Relaxed surfaces of LaIr2B2 (Fddd)

Miller indices refer to the conventional cell with roughly a = 6.1 Å, b = 9.4 Å, c = 10.7 Å. A slab's termination, or an adsorbate's site, needn't be the most stable one. Unless it was free, the lattice is the bulk crystal's, which may come from another functional.

A (110) slab (20 B, 20 Ir and 10 La atoms), relaxed in r2SCAN:
50
Lattice="5.6235 0 0 0 10.602 0 0 0 27.7489" pbc="T T F"
B 1.682 1.432 8.076
B 4.493 9.169 8.076
La 3.251 3.81 8.616
La 0.44 6.792 8.616
Ir 3.085 0.108 8.678
Ir 0.274 10.494 8.678
Ir 0.324 2.67 8.85
Ir 3.136 7.932 8.85
B 4.533 1.285 9.627
B 1.721 9.317 9.627
B 0.596 4.022 10.336
B 3.408 6.58 10.336
La 1.969 1.32 11.266
Ir 4.733 2.573 11.321
Ir 2.007 5.236 11.266
Ir 4.819 5.366 11.266
Ir 1.921 8.029 11.321
La 4.781 9.282 11.266
B 3.402 3.996 12.202
B 0.59 6.606 12.202
B 5.011 1.313 12.956
B 2.199 9.289 12.956
Ir 0.809 0.064 13.874
Ir 3.62 2.726 13.874
La 0.809 3.979 13.874
La 3.62 6.623 13.874
Ir 0.809 7.876 13.874
Ir 3.62 10.538 13.874
B 2.23 1.313 14.793
B 5.042 9.289 14.793
B 3.839 3.996 15.547
B 1.028 6.606 15.547
Ir 2.508 2.573 16.428
Ir 5.32 8.029 16.428
La 5.272 1.32 16.483
Ir 5.234 5.236 16.482
Ir 2.422 5.366 16.482
La 2.46 9.282 16.483
B 1.021 4.022 17.412
B 3.833 6.58 17.412
B 2.708 1.285 18.122
B 5.519 9.317 18.122
Ir 1.293 2.67 18.898
Ir 4.105 7.932 18.898
Ir 4.155 0.108 19.07
La 3.99 3.81 19.133
La 1.178 6.792 19.133
Ir 1.344 10.494 19.07
B 5.559 1.432 19.672
B 2.748 9.169 19.672

A (010) slab (12 B, 12 Ir and 6 La atoms), relaxed in r2SCAN:
30
Lattice="6.139 0 0 -3.0695 5.301 0 0 0 28.7952" pbc="T T F"
B -2.302 3.976 7.951
La 2.302 1.325 8.377
Ir -0.8 2.827 8.591
Ir 2.335 5.124 8.591
B 0.767 3.976 9.217
B -0.767 1.325 10.076
La -2.302 3.976 10.794
Ir 3.799 0.082 10.884
Ir 0.806 2.569 10.884
B 2.302 1.325 11.552
B 0.767 3.976 12.526
La -0.767 1.325 13.181
Ir 2.303 2.727 13.232
Ir -0.768 5.225 13.232
B -2.302 3.976 13.918
B 2.302 1.325 14.877
Ir 0.768 0.076 15.563
Ir 3.836 2.574 15.563
La 0.767 3.976 15.614
B -0.767 1.325 16.269
B -2.302 3.976 17.243
Ir -0.806 2.732 17.912
Ir 2.34 5.219 17.912
La 2.302 1.325 18.001
B 0.767 3.976 18.719
B -0.767 1.325 19.578
Ir 3.804 0.177 20.204
Ir 0.8 2.474 20.204
La -2.302 3.976 20.418
B 2.302 1.325 20.844

A (011) slab (12 B, 12 Ir and 6 La atoms), relaxed in r2SCAN:
30
Lattice="6.139 0 0 0 7.0924 0 0 0 26.2053" pbc="T T F"
La 5.556 0.159 8.056
Ir 2.216 1.33 9.002
Ir 0.763 4.836 8.961
B 2.136 6.374 9.042
B 0.7 2.647 9.071
B 3.877 1.709 10.103
B 5.308 5.227 10.114
Ir 5.325 3.076 10.411
Ir 3.842 6.667 10.406
La 2.314 4.174 11.207
La 0.763 0.636 11.402
Ir 3.833 1.656 12.281
Ir 5.351 5.197 12.286
B 5.409 3.062 12.544
B 3.834 6.604 12.582
B 2.305 2.152 13.623
B 0.73 5.693 13.662
Ir 2.306 0.007 13.924
Ir 0.788 3.559 13.919
La 5.376 1.027 14.803
La 3.825 4.582 14.998
Ir 2.297 2.088 15.799
Ir 0.814 5.68 15.794
B 0.831 3.528 16.091
B 2.262 7.047 16.103
B 5.439 6.109 17.135
Ir 3.923 0.333 17.204
B 4.003 2.381 17.164
Ir 5.376 3.92 17.244
La 0.583 1.504 18.149
